Relaxed point defects in Li3TaO4 (C2/c)

Each is one defect in a periodic cell, named by the atoms that it adds and removes. Nearby atoms may have rearranged, and its site needn't be the most stable one. Unless it was free, the lattice is the bulk crystal's, which may come from another functional.

One interstitial H atom (HLi48O64Ta16, charge -1), loosely relaxed in r2SCAN:
129
Lattice="-4.2641 0 -8.2599 8.4783 -8.4937 -0.0086 -8.4783 -8.4937 0.0086" pbc="T T T"
O -4.145 -13.736 -7.35
O -8.673 -9.283 -7.375
Li -2.081 -13.74 -7.332
O -4.238 -9.673 -7.292
Li -6.303 -9.468 -7.32
Li 2.163 -9.478 -7.322
O -0.001 -9.425 -7.331
O -8.486 -5.371 -7.283
O -0.022 -5.413 -7.291
Li -2.107 -5.267 -7.314
O -4.249 -5.17 -7.304
O -4.243 -1.147 -7.287
Li -4.401 -16.067 -7.234
Li -8.767 -11.903 -7.162
O -6.077 -11.92 -7.208
Li -0.197 -11.862 -7.23
O -2.189 -11.691 -7.178
Ta -4.087 -11.56 -7.212
Li -4.435 -7.648 -7.216
O -6.494 -7.448 -7.161
O 2.007 -7.424 -7.182
Ta -8.374 -7.258 -7.244
Ta 0.123 -7.29 -7.233
O -2.243 -3.179 -7.15
Ta -4.119 -3.034 -7.226
Li -6.324 -13.855 -7.129
Li -2.126 -9.551 -7.143
Li -10.654 -9.497 -7.14
O -2.009 -7.454 -7.125
O -10.52 -7.37 -7.12
Li -6.372 -5.28 -7.131
O -6.248 -3.174 -7.123
H -7.561 -10.643 -6.487
O -4.36 -11.689 -5.273
Ta -6.627 -11.517 -5.313
Li -8.522 -9.516 -5.271
O -8.636 -7.421 -5.265
O -0.146 -7.445 -5.262
Li -4.256 -5.3 -5.253
O -4.387 -3.177 -5.256
Ta -2.283 -15.754 -5.152
Li -4.267 -13.76 -5.246
Li -1.957 -11.851 -5.156
O 0.083 -11.66 -5.206
Ta 1.964 -11.52 -5.159
Li -0.021 -9.533 -5.241
O -4.161 -7.449 -5.219
O 4.316 -7.415 -5.216
Ta -2.284 -7.314 -5.155
O -2.142 -13.877 -5.074
Li -0.067 -13.731 -5.073
O 2.091 -9.635 -5.107
Li 4.167 -9.473 -5.083
Li -6.183 -7.69 -5.144
Li 2.282 -7.57 -5.148
O -2.172 -5.434 -5.101
O -6.383 -5.161 -5.077
O 2.103 -5.209 -5.086
Li -1.958 -3.434 -5.118
O -2.155 -0.912 -5.069
O -6.278 -9.662 -4.989
Li -4.316 -9.554 -5.039
O -2.132 -9.441 -5.043
Li -0.079 -5.305 -5.016
O -0.008 -3.389 -5.013
O -2.119 -16.048 -3.193
O -6.396 -11.828 -3.186
O 2.139 -11.801 -3.203
Li -4.263 -11.706 -3.243
O -2.114 -7.566 -3.186
Li -8.428 -7.487 -3.181
Li 0.069 -7.472 -3.17
O -6.349 -7.333 -3.162
Li -4.197 -3.242 -3.179
Li -2.325 -13.591 -3.082
O -2.107 -11.576 -3.127
Ta -1.98 -9.698 -3.067
O -8.595 -9.549 -3.053
Li -6.563 -9.437 -3.104
Li 1.946 -9.319 -3.099
O 2.125 -7.299 -3.145
Ta -6.214 -5.454 -3.118
Ta 2.251 -5.374 -3.128
O -4.331 -5.309 -3.065
Li -2.295 -5.135 -3.081
O -2.152 -3.082 -3.127
Ta -1.99 -1.201 -3.111
O -4.341 -13.78 -3.023
O 0.144 -13.79 -3.016
Li 0.018 -11.688 -2.994
O -4.099 -9.538 -2.988
O -0.097 -9.549 -3.019
O 4.352 -9.529 -3.007
Li -4.242 -7.447 -3.012
Li 4.207 -7.412 -3.012
O 0.097 -5.359 -2.971
Li 0.013 -3.238 -3.048
O 2.02 -13.802 -1.162
Li 2.083 -3.193 -1.156
O -2.007 -13.818 -1.096
Li 2.122 -11.701 -1.124
O -6.3 -9.549 -1.125
O -2.269 -9.547 -1.097
O 2.219 -9.548 -1.09
O 6.228 -9.532 -1.145
Li -2.138 -7.438 -1.112
Li 6.359 -7.432 -1.146
O -2.028 -5.311 -1.066
O 1.973 -5.291 -1.119
Li 0.159 -0.862 -1.053
O -0.006 -15.83 -1.01
Ta -0.124 -13.937 -1.039
O 0.04 -11.827 -0.95
O 4.229 -11.572 -0.992
Ta -4.423 -9.677 -1.037
Ta 4.098 -9.69 -1.04
Li 0.204 -9.373 -1.018
Li -6.424 -7.469 -0.969
O -4.247 -7.512 -0.961
Li 2.077 -7.46 -0.984
Ta -0.14 -5.462 -1.017
Li -4.075 -5.125 -1.045
Li 4.409 -5.096 -1.03
Li -2.171 -3.244 -0.955
Li -2.172 -11.753 -0.917
O -4.271 -11.552 -0.925
O 4.224 -7.556 -0.936
O -0.022 -7.344 -0.941
O -0.026 -3.317 -0.924

One interstitial H atom (HLi48O64Ta16, atomic moments summing to 0.8 μB), loosely relaxed in r2SCAN:
129
Lattice="-4.2641 0 -8.2599 8.4783 -8.4937 -0.0086 -8.4783 -8.4937 0.0086" pbc="T T T"
Li -0.28 -3.568 -7.379
Li -2.051 -13.755 -7.317
O -4.238 -13.67 -7.32
O -4.207 -9.653 -7.288
Li -6.208 -9.491 -7.334
Li 2.158 -9.509 -7.32
O -0.009 -9.428 -7.329
Ta -8.366 -7.374 -7.258
O -8.473 -5.457 -7.272
O -0.008 -5.429 -7.303
Li -2.129 -5.303 -7.318
O -4.248 -5.196 -7.336
O -4.248 -1.172 -7.278
Li -4.431 -16.111 -7.216
Li -0.178 -11.927 -7.243
O -2.208 -11.69 -7.172
Ta -4.087 -11.541 -7.235
Li -4.409 -7.61 -7.234
O -6.481 -7.504 -7.184
O 2.012 -7.438 -7.179
Ta 0.131 -7.311 -7.238
O -2.245 -3.205 -7.187
Ta -4.127 -3.059 -7.236
Li -6.369 -13.786 -7.138
O -6.206 -11.664 -7.135
O -8.507 -9.614 -7.124
Li -10.683 -9.536 -7.122
Li -2.124 -9.541 -7.132
O -10.47 -7.493 -7.112
O -2.008 -7.442 -7.133
Li -6.41 -5.332 -7.144
O -6.252 -3.211 -7.13
H -8.511 -10.379 -6.476
O 0.094 -3.069 -5.372
O -4.383 -11.677 -5.258
O -0.139 -7.447 -5.27
O -4.38 -3.202 -5.266
Li -4.239 -13.788 -5.247
Li -1.936 -11.879 -5.16
O 0.082 -11.688 -5.224
Ta 1.959 -11.552 -5.168
Ta -6.476 -11.519 -5.162
Li -0.023 -9.556 -5.246
Li -6.174 -7.591 -5.172
Li 2.292 -7.644 -5.173
O -8.631 -7.413 -5.212
O -4.147 -7.421 -5.222
O 4.33 -7.438 -5.222
Ta -2.266 -7.289 -5.158
Li -4.258 -5.295 -5.244
Li -1.96 -3.338 -5.182
Ta -2.26 -15.781 -5.143
O -2.155 -13.9 -5.115
Li -0.046 -13.796 -5.129
O 2.094 -9.666 -5.117
O -6.353 -9.632 -5.074
Li -4.283 -9.489 -5.061
Li 4.171 -9.504 -5.081
O -2.143 -9.426 -5.06
O -2.13 -5.403 -5.122
Li -0.064 -5.252 -5.105
O -6.381 -5.191 -5.066
O 2.065 -5.15 -5.079
O -2.136 -0.937 -5.039
Li -8.362 -9.329 -4.921
O -2.123 -16.053 -3.18
O -6.385 -11.792 -3.201
O 2.127 -11.811 -3.205
O -2.102 -7.552 -3.201
Li 0.046 -7.502 -3.193
O -6.351 -7.331 -3.151
O 2.123 -7.325 -3.173
Li -4.192 -3.254 -3.179
O -2.091 -3.089 -3.154
O -4.351 -13.793 -3.057
Li -2.298 -13.592 -3.101
Li -4.194 -11.698 -3.089
O -2.098 -11.58 -3.144
Ta -1.995 -9.698 -3.095
Li 1.924 -9.377 -3.105
Li -8.441 -7.438 -3.132
Ta -6.215 -5.449 -3.098
Ta 2.249 -5.443 -3.111
O -4.337 -5.299 -3.067
Li -2.298 -5.113 -3.106
Ta -1.99 -1.208 -3.081
O 0.124 -13.796 -2.992
Li -0.006 -11.693 -3.013
O -4.103 -9.552 -3
O -0.108 -9.556 -3.044
O 4.37 -9.558 -3.003
O -8.574 -9.542 -3
Li -6.465 -9.352 -3.048
Li -4.232 -7.441 -3.017
Li 4.236 -7.447 -3.022
O 0.118 -5.284 -3.015
Li 0.012 -3.176 -2.944
O -2.026 -13.799 -1.081
O 1.993 -13.797 -1.135
Li 2.127 -11.708 -1.13
O 2.215 -9.561 -1.1
O 6.222 -9.552 -1.126
O -2.245 -9.527 -1.109
Li -2.133 -7.426 -1.13
Li 6.354 -7.443 -1.123
O -2.023 -5.317 -1.095
O 1.988 -5.3 -1.148
Li 4.428 -5.131 -1.075
Li 2.161 -3.168 -1.119
O -0.013 -15.817 -0.971
Ta -0.145 -13.931 -1.025
O -4.248 -11.569 -0.988
O 4.223 -11.591 -0.986
Ta 4.092 -9.713 -1.033
Ta -4.362 -9.606 -0.993
O -6.248 -9.512 -1.029
Li 0.189 -9.365 -1.047
Li 2.072 -7.492 -0.96
O -4.247 -7.447 -1.017
O -0.006 -7.333 -0.993
Ta -0.146 -5.452 -1.045
Li -4.07 -5.239 -1.027
Li 0.191 -0.85 -1.021
O 0.008 -11.804 -0.934
Li -2.212 -11.722 -0.928
O 4.226 -7.571 -0.944
Li -6.403 -7.464 -0.949
Li -2.198 -3.271 -0.937
O -0.02 -3.32 -0.935
